Relaxed structures from a DFT study of Fe on Si's site at the 90° Shockley partial in Si (Fd-3m)

They can include metastable forms and reference structures, such as a clean host or a free molecule. Learned potentials proposed many of the starting structures, and made any amorphous part.

The defect in the dipole's cell (FeSi575, charge -1, net moment 3 μB), relaxed in r2SCAN:
576
Lattice="18.8602 -18.9094 0.0129 21.0645 18.9094 -0.0214 0 0 15.3992" pbc="T T T"
Si 21.814 -15.348 0.01
Si 21.731 -12.99 0.009
Si 17.272 -12.213 0.006
Si 23.917 -12.159 0.011
Si 10.543 -9.87 0.009
Si 17.257 -9.846 0.008
Si 23.901 -9.816 0.011
Si 19.486 -9.055 0.01
Si 19.53 -6.694 0.013
Si 26.14 -6.695 0.01
Si 8.26 -5.88 0.005
Si 15.075 -5.901 0.005
Si 21.761 -5.898 0.013
Si 28.351 -5.94 0.032
Si 15.179 -3.533 0.007
Si 21.88 -3.541 0.017
Si 3.673 -2.753 0.008
Si 17.456 -2.761 0.011
Si 24.118 -2.743 0.013
Si 17.754 -0.412 0.02
Si 24.405 -0.394 0.005
Si 1.059 0.395 0.004
Si 19.996 0.394 0.008
Si 20.263 2.744 0.015
Si 26.971 2.728 0.022
Si 7.333 2.793 -0.002
Si 13.743 2.89 0.019
Si 22.51 3.545 0.02
Si 15.955 3.595 0.012
Si 16.016 5.93 0.011
Si 22.616 5.904 0.011
Si 29.331 5.854 0.035
Si 31.587 6.634 -0.009
Si 18.227 6.702 0.007
Si 24.857 6.686 0.016
Si 18.249 9.048 0.002
Si 11.642 9.062 -0.01
Si 24.89 9.052 0.004
Si 13.852 9.812 0.021
Si 20.455 9.846 -0.004
Si 27.125 9.836 0.011
Si 13.83 12.142 0.044
Si 20.42 12.202 -0.014
Si 27.101 12.211 -0.005
Si 16.026 12.914 -0.014
Si 22.627 12.997 -0.013
Si 28.416 -3.6 0.058
Si 30.622 -2.875 0.12
Si 3.331 -0.396 0.066
Si 7.624 0.429 0.066
Si 29.269 3.47 0.064
Si 13.354 0.607 0.268
Si 31.014 -0.6 0.609
Si 11.136 0.614 1.256
Si 33.25 -0.599 1.605
Si 11.726 -3.425 1.805
Si 37.645 0.39 1.846
Si 10.575 2.865 1.76
Si 16.292 -16.155 1.913
Si 18.498 -15.352 1.926
Si 18.408 -12.994 1.928
Si 25.019 -12.957 1.921
Si 13.882 -12.264 1.927
Si 20.618 -12.201 1.931
Si 13.889 -9.869 1.923
Si 20.596 -9.844 1.932
Si 27.187 -9.817 1.91
Si 16.131 -9.067 1.935
Si 29.407 -9.099 1.93
Si 9.429 -9.04 1.938
Si 22.805 -9.042 1.937
Si 29.408 -6.78 1.941
Si 16.173 -6.69 1.94
Si 22.842 -6.691 1.94
Si 9.437 -6.635 1.925
Si 18.423 -5.91 1.94
Si 25.057 -5.906 1.935
Si 11.691 -5.824 1.866
Si 25.153 -3.554 1.945
Si 4.831 -3.528 1.938
Si 18.535 -3.546 1.947
Si 33.736 -2.882 1.893
Si 20.79 -2.753 1.942
Si 7.056 -2.702 1.95
Si 14.067 -2.704 1.911
Si 21.039 -0.399 1.946
Si 23.296 0.401 1.924
Si 16.971 2.745 1.941
Si 4.065 2.763 1.925
Si 23.602 2.751 1.948
Si 32.7 3.372 1.913
Si 19.196 3.538 1.943
Si 6.217 3.61 1.901
Si 12.71 3.726 1.924
Si 32.704 5.791 1.909
Si 19.299 5.893 1.933
Si 25.973 5.89 1.944
Si 12.732 6.033 1.932
Si 14.951 6.726 1.936
Si 21.521 6.696 1.935
Si 8.338 6.769 1.863
Si 28.258 9.046 1.941
Si 14.956 9.052 1.94
Si 21.555 9.056 1.925
Si 17.156 9.832 1.929
Si 23.778 9.851 1.926
Si 17.122 12.173 1.921
Si 23.754 12.216 1.916
Si 19.307 12.988 1.909
Si 25.977 13.016 1.919
Si 19.207 15.341 1.893
Si 21.39 16.146 1.898
Si 21.036 18.5 1.886
Si 31.602 -6.021 2.006
Si 27.367 -2.781 1.972
Si 14.538 -0.376 2.015
Si 27.566 -0.416 1.959
Si 4.465 0.416 1.987
Si 16.761 0.392 1.971
Si 30.348 2.638 2.02
Si 25.883 3.519 1.96
Si 28.233 6.653 1.971
Si 31.579 -3.697 2.061
Si 6.781 -0.337 2.1
Si 29.769 0.327 2.332
Si 11.238 -0.342 3.466
Si 34.233 0.33 3.615
Si 36.545 -0.419 3.742
Si 9.462 3.684 3.694
Si 15.053 -13.017 3.846
Si 26.089 -9.068 3.844
Si 12.776 -9.034 3.841
Si 12.797 -6.633 3.822
Si 34.81 -3.604 3.845
Si 8.311 -3.384 3.849
Si 10.664 -2.649 3.753
Si 3.31 -0.402 3.85
Si 1.069 0.402 3.812
Si 33.967 2.696 3.805
Si 13.684 2.779 3.832
Si 36.191 3.525 3.816
Si 9.446 6.008 3.765
Si 31.601 6.633 3.847
Si 18.242 9.024 3.846
Si 20.446 9.836 3.848
Si 20.414 12.194 3.834
Si 27.143 12.266 3.842
Si 16.019 12.957 3.843
Si 22.619 12.99 3.836
Si 22.517 15.347 3.823
Si 18.102 16.146 3.813
Si 19.628 -16.147 3.851
Si 21.816 -15.343 3.86
Si 21.725 -12.992 3.857
Si 17.278 -12.218 3.853
Si 23.918 -12.194 3.856
Si 10.546 -9.871 3.857
Si 17.261 -9.852 3.856
Si 23.889 -9.85 3.858
Si 19.487 -9.062 3.858
Si 19.529 -6.702 3.862
Si 26.098 -6.74 3.859
Si 28.313 -6.038 3.861
Si 15.062 -5.873 3.865
Si 21.754 -5.904 3.865
Si 8.323 -5.799 3.859
Si 28.334 -3.729 3.877
Si 15.14 -3.496 3.873
Si 21.863 -3.549 3.868
Si 3.651 -2.76 3.851
Si 24.089 -2.757 3.87
Si 17.438 -2.748 3.876
Si 17.732 -0.398 3.94
Si 24.295 -0.401 3.873
Si 13.438 0.421 3.908
Si 20.001 0.393 3.907
Si 26.509 0.373 3.862
Si 20.269 2.745 3.872
Si 26.975 2.705 3.902
Si 7.286 2.895 3.853
Si 15.905 3.538 3.861
Si 22.515 3.545 3.873
Si 29.346 5.826 3.913
Si 15.996 5.887 3.856
Si 22.624 5.908 3.861
Si 18.21 6.675 3.856
Si 24.866 6.698 3.863
Si 11.64 6.769 3.854
Si 11.639 9.088 3.861
Si 24.905 9.072 3.851
Si 13.86 9.804 3.87
Si 27.144 9.877 3.855
Si 13.846 12.127 3.892
Si 30.472 -2.877 3.999
Si 29.313 3.425 3.975
Si 7.695 0.604 4.117
Si 29.898 -0.63 4.517
Si 9.9 0.606 5.121
Si 27.717 -0.608 5.592
Si 10.438 2.85 5.628
Si 11.717 -3.434 5.739
Si 33.422 -0.429 5.659
Si 37.679 0.393 5.668
Si 8.351 6.749 5.716
Si 17.126 12.15 5.749
Si 19.218 15.344 5.739
Si 21.402 16.149 5.747
Si 21.086 18.511 5.718
Si 16.285 -16.157 5.767
Si 18.493 -15.359 5.779
Si 18.405 -12.999 5.782
Si 25.016 -12.943 5.796
Si 13.934 -12.21 5.774
Si 20.614 -12.208 5.785
Si 20.588 -9.852 5.787
Si 13.915 -9.832 5.765
Si 27.194 -9.827 5.764
Si 22.797 -9.058 5.784
Si 29.401 -9.065 5.796
Si 9.429 -9.044 5.784
Si 16.152 -9.049 5.78
Si 16.19 -6.682 5.78
Si 22.827 -6.711 5.791
Si 29.402 -6.743 5.807
Si 9.436 -6.642 5.781
Si 31.611 -6.013 5.823
Si 18.437 -5.906 5.788
Si 25.037 -5.939 5.788
Si 11.686 -5.831 5.761
Si 25.106 -3.603 5.8
Si 4.813 -3.542 5.771
Si 18.551 -3.547 5.792
Si 27.316 -2.895 5.793
Si 20.803 -2.751 5.8
Si 33.708 -2.796 5.754
Si 7.025 -2.704 5.764
Si 14.029 -2.698 5.823
Si 21.088 -0.401 5.824
Si 4.297 0.408 5.807
Si 23.33 0.402 5.83
Si 16.956 2.741 5.794
Si 4.064 2.774 5.775
Si 23.605 2.754 5.802
Si 19.189 3.531 5.793
Si 25.876 3.531 5.809
Si 32.848 3.502 5.769
Si 6.224 3.631 5.797
Si 12.653 3.579 5.758
Si 12.699 5.925 5.766
Si 19.296 5.889 5.783
Si 25.971 5.899 5.792
Si 32.778 5.877 5.765
Si 14.918 6.673 5.778
Si 21.52 6.689 5.784
Si 28.225 6.676 5.807
Si 14.945 9.007 5.781
Si 21.554 9.05 5.773
Si 28.255 9.06 5.781
Si 17.147 9.807 5.765
Si 23.776 9.843 5.775
Si 23.747 12.207 5.762
Si 19.308 12.985 5.755
Si 25.967 13.005 5.764
Si 31.586 -3.69 5.866
Si 6.512 -0.371 5.875
Si 16.605 0.399 5.866
Si 30.624 2.678 5.876
Si 14.277 -0.338 5.956
Si 31.245 0.367 6.11
Si 9.806 -0.373 7.308
Si 34.826 -3.648 7.642
Si 10.41 -2.68 7.594
Si 36.715 -0.414 7.628
Si 26.854 0.331 7.645
Si 34.509 0.367 7.562
Si 9.457 3.676 7.588
Si 9.436 5.999 7.644
Si 19.623 -16.149 7.709
Si 21.813 -15.348 7.713
Si 15.065 -13 7.706
Si 21.73 -12.99 7.712
Si 17.286 -12.203 7.711
Si 23.916 -12.159 7.713
Si 10.55 -9.862 7.71
Si 17.265 -9.837 7.711
Si 23.901 -9.817 7.713
Si 12.787 -9.051 7.693
Si 19.492 -9.05 7.714
Si 26.108 -9.034 7.692
Si 12.821 -6.666 7.673
Si 19.535 -6.688 7.719
Si 26.139 -6.693 7.712
Si 8.259 -5.879 7.704
Si 15.08 -5.896 7.708
Si 21.766 -5.895 7.721
Si 28.351 -5.929 7.732
Si 28.407 -3.586 7.748
Si 8.185 -3.506 7.693
Si 15.183 -3.53 7.711
Si 21.884 -3.535 7.729
Si 3.674 -2.751 7.71
Si 17.463 -2.758 7.719
Si 24.124 -2.743 7.731
Si 17.768 -0.41 7.736
Si 24.516 -0.403 7.694
Si 1.058 0.396 7.714
Si 20.018 0.391 7.737
Si 20.267 2.743 7.721
Si 27.039 2.7 7.69
Si 34.003 2.702 7.699
Si 7.33 2.793 7.698
Si 13.74 2.889 7.72
Si 29.341 3.446 7.742
Si 22.514 3.541 7.726
Si 36.211 3.543 7.688
Si 15.951 3.596 7.713
Si 29.36 5.839 7.711
Si 16.014 5.93 7.71
Si 22.618 5.901 7.713
Si 31.607 6.647 7.69
Si 11.64 6.742 7.686
Si 18.225 6.702 7.704
Si 24.86 6.684 7.716
Si 18.249 9.047 7.696
Si 11.641 9.066 7.695
Si 24.89 9.051 7.703
Si 13.861 9.788 7.701
Si 20.454 9.849 7.695
Si 27.124 9.841 7.707
Si 13.851 12.109 7.712
Si 20.421 12.204 7.684
Si 27.1 12.214 7.693
Si 16.032 12.925 7.663
Si 22.627 13 7.687
Si 22.531 15.359 7.678
Si 18.112 16.131 7.659
Si 30.625 -2.874 7.83
Si 3.33 -0.394 7.77
Si 7.618 0.429 7.765
Si 13.349 0.607 7.968
Si 31.135 -0.612 8.263
Si 11.132 0.614 8.954
Si 33.315 -0.653 9.29
Si 11.724 -3.424 9.505
Si 10.573 2.865 9.459
Si 16.297 -16.155 9.633
Si 18.502 -15.35 9.637
Si 18.412 -12.991 9.635
Si 25.019 -12.955 9.624
Si 13.891 -12.254 9.629
Si 20.622 -12.196 9.636
Si 13.896 -9.861 9.625
Si 20.603 -9.838 9.636
Si 27.188 -9.814 9.613
Si 16.136 -9.061 9.638
Si 29.402 -9.085 9.635
Si 9.43 -9.038 9.637
Si 22.813 -9.032 9.64
Si 29.408 -6.762 9.648
Si 16.18 -6.684 9.644
Si 22.86 -6.679 9.644
Si 9.437 -6.634 9.625
Si 18.431 -5.904 9.646
Si 25.078 -5.888 9.642
Si 11.691 -5.823 9.567
Si 4.829 -3.529 9.639
Si 33.764 -2.933 9.577
Si 14.065 -2.703 9.612
Si 23.416 0.387 9.64
Si 37.673 0.392 9.596
Si 16.969 2.75 9.643
Si 23.634 2.743 9.638
Si 4.065 2.764 9.628
Si 32.715 3.39 9.613
Si 19.195 3.542 9.643
Si 25.918 3.496 9.632
Si 6.217 3.611 9.603
Si 12.707 3.727 9.623
Si 32.718 5.802 9.611
Si 19.297 5.897 9.632
Si 25.987 5.874 9.628
Si 12.731 6.034 9.632
Si 28.243 6.649 9.645
Si 14.949 6.728 9.635
Si 21.52 6.697 9.633
Si 8.337 6.772 9.565
Si 28.262 9.043 9.627
Si 14.955 9.053 9.638
Si 21.554 9.058 9.624
Si 17.156 9.832 9.619
Si 23.778 9.851 9.624
Si 17.122 12.171 9.604
Si 23.752 12.216 9.616
Si 19.308 12.984 9.609
Si 25.976 13.015 9.619
Si 19.21 15.335 9.591
Si 21.392 16.145 9.601
Si 21.055 18.501 9.613
Si 31.627 -6.086 9.665
Si 31.622 -3.79 9.718
Si 18.547 -3.54 9.655
Si 25.196 -3.533 9.655
Si 7.054 -2.703 9.65
Si 20.807 -2.747 9.655
Si 27.417 -2.748 9.685
Si 14.534 -0.375 9.714
Si 21.116 -0.399 9.657
Si 27.786 -0.405 9.69
Si 4.463 0.417 9.692
Si 16.755 0.396 9.672
Si 30.391 2.632 9.705
Si 6.78 -0.337 9.801
Si 30.027 0.304 10.075
Si 11.234 -0.342 11.164
Si 34.158 0.291 11.337
Si 9.462 3.683 11.394
Si 12.774 -9.033 11.542
Si 26.11 -9.032 11.546
Si 12.797 -6.633 11.523
Si 34.826 -3.654 11.534
Si 8.31 -3.385 11.549
Si 10.661 -2.649 11.452
Si 36.505 -0.442 11.454
Si 1.08 0.404 11.532
Si 33.929 2.66 11.519
Si 13.683 2.78 11.53
Si 36.162 3.508 11.525
Si 9.446 6.007 11.465
Si 31.596 6.635 11.542
Si 24.873 6.69 11.549
Si 18.237 9.031 11.546
Si 24.907 9.066 11.544
Si 20.444 9.836 11.548
Si 27.147 9.868 11.549
Si 20.411 12.192 11.537
Si 27.144 12.259 11.54
Si 16.025 12.923 11.537
Si 22.617 12.987 11.538
Si 22.513 15.343 11.528
Si 18.103 16.131 11.513
Si 19.634 -16.144 11.559
Si 21.822 -15.336 11.564
Si 15.041 -13.03 11.551
Si 21.734 -12.983 11.56
Si 17.269 -12.223 11.557
Si 23.928 -12.178 11.558
Si 10.546 -9.87 11.557
Si 17.261 -9.855 11.558
Si 23.909 -9.828 11.56
Si 19.49 -9.059 11.56
Si 19.541 -6.697 11.564
Si 26.149 -6.692 11.562
Si 15.061 -5.872 11.565
Si 21.771 -5.892 11.568
Si 28.36 -5.936 11.571
Si 8.322 -5.8 11.558
Si 28.472 -3.599 11.584
Si 15.139 -3.495 11.573
Si 21.9 -3.536 11.575
Si 3.649 -2.763 11.555
Si 30.649 -2.796 11.591
Si 17.436 -2.746 11.575
Si 24.139 -2.736 11.581
Si 3.317 -0.404 11.561
Si 17.738 -0.397 11.63
Si 24.461 -0.391 11.605
Si 13.432 0.422 11.605
Si 20.012 0.394 11.587
Si 26.747 0.373 11.632
Si 20.277 2.746 11.564
Si 27 2.727 11.592
Si 7.288 2.894 11.553
Si 15.902 3.546 11.562
Si 22.526 3.542 11.558
Si 29.303 3.464 11.634
Si 29.343 5.847 11.593
Si 15.992 5.897 11.56
Si 22.628 5.906 11.553
Si 18.208 6.681 11.555
Si 11.639 6.77 11.553
Si 11.638 9.089 11.56
Si 13.859 9.802 11.573
Si 13.842 12.12 11.595
Si 7.697 0.604 11.818
Fe 31.356 -0.558 11.895
Si 9.902 0.607 12.821
Si 33.24 -0.582 13.326
Si 10.44 2.85 13.327
Si 11.715 -3.435 13.438
Si 37.645 0.38 13.368
Si 8.353 6.751 13.414
Si 19.207 15.338 13.446
Si 21.066 18.506 13.422
Si 16.273 -16.166 13.466
Si 18.485 -15.36 13.479
Si 18.404 -12.999 13.482
Si 25.019 -12.941 13.495
Si 13.893 -12.248 13.473
Si 20.617 -12.2 13.485
Si 13.896 -9.859 13.464
Si 20.6 -9.84 13.486
Si 27.197 -9.825 13.462
Si 16.137 -9.065 13.478
Si 29.4 -9.06 13.493
Si 9.427 -9.045 13.483
Si 22.813 -9.034 13.483
Si 16.182 -6.693 13.478
Si 22.863 -6.678 13.49
Si 29.406 -6.738 13.503
Si 9.434 -6.644 13.48
Si 31.609 -6.01 13.532
Si 18.431 -5.912 13.484
Si 25.084 -5.882 13.487
Si 11.684 -5.832 13.46
Si 31.592 -3.69 13.531
Si 18.549 -3.552 13.486
Si 4.814 -3.547 13.471
Si 25.214 -3.527 13.499
Si 33.744 -2.878 13.457
Si 20.803 -2.751 13.49
Si 27.453 -2.758 13.51
Si 7.025 -2.706 13.465
Si 14.026 -2.698 13.52
Si 21.089 -0.401 13.499
Si 27.938 -0.435 13.539
Si 4.308 0.41 13.51
Si 23.332 0.405 13.491
Si 16.957 2.743 13.489
Si 4.07 2.775 13.475
Si 23.603 2.758 13.494
Si 32.737 3.413 13.467
Si 19.191 3.534 13.485
Si 25.871 3.54 13.496
Si 6.228 3.632 13.497
Si 12.655 3.58 13.457
Si 32.725 5.816 13.463
Si 12.7 5.925 13.464
Si 19.296 5.893 13.48
Si 25.966 5.904 13.487
Si 14.915 6.684 13.485
Si 21.522 6.688 13.478
Si 28.221 6.675 13.503
Si 14.938 9.022 13.495
Si 21.554 9.048 13.471
Si 28.253 9.057 13.482
Si 17.145 9.805 13.472
Si 23.778 9.838 13.471
Si 17.121 12.145 13.46
Si 23.748 12.202 13.461
Si 19.302 12.981 13.46
Si 25.969 12.999 13.463
Si 21.393 16.146 13.451
Si 6.519 -0.372 13.577
Si 14.273 -0.337 13.65
Si 16.6 0.401 13.553
Si 30.444 2.641 13.576
Si 30.361 0.263 13.812
Si 9.811 -0.373 15.009
Si 34.355 0.338 15.189
Si 10.411 -2.68 15.294
Si 36.612 -0.424 15.295
Si 9.459 3.676 15.287
Si 9.438 5.999 15.341
Si 19.624 -16.151 15.402
Si 15.045 -13.016 15.399
Si 12.779 -9.059 15.391
Si 26.108 -9.035 15.388
Si 12.817 -6.671 15.371
Si 34.818 -3.667 15.377
Si 8.186 -3.507 15.392
Si 26.68 0.375 15.366
Si 33.953 2.682 15.375
Si 36.177 3.525 15.377
Si 11.643 6.739 15.383
Si 22.53 15.356 15.377
Si 18.095 16.131 15.366
